Relaxed crystal structures

Tb2Ni2Ir2As3 (I-4m2), relaxed in r2SCAN:
{"group": "I-4m2", "cell": {"a": 4.065, "c": 18.801}, "sites": [["Tb", "4e", 0, 0, 0.1277], ["Ni", "4e", 0, 0, 0.3009], ["Ir", "4f", 0, 0.5, 0.4995], ["As", "2c", 0, 0.5, 0.25], ["As", "4e", 0, 0, 0.4193]]}

Tb2Ni3Ir (R-3m), relaxed in r2SCAN:
{"group": "R-3m", "cell": {"a": 5.038, "c": 12.859}, "sites": [["Tb", "6c", 0, 0, 0.3768], ["Ni", "9d", 0.5, 0, 0.5], ["Ir", "3a", 0, 0, 0]]}

Tb2NiIr (Pmc21), relaxed in r2SCAN:
{"group": "Pmc2_1", "cell": {"a": 4.097, "b": 5.563, "c": 7.291}, "sites": [["Tb", "2a", 0, 0.8791, 0.181], ["Tb", "2b", 0.5, 0.6233, 0.8247], ["Ni", "2a", 0, 0.381, 0.0399], ["Ir", "2b", 0.5, 0.1256, 0.9643]]}
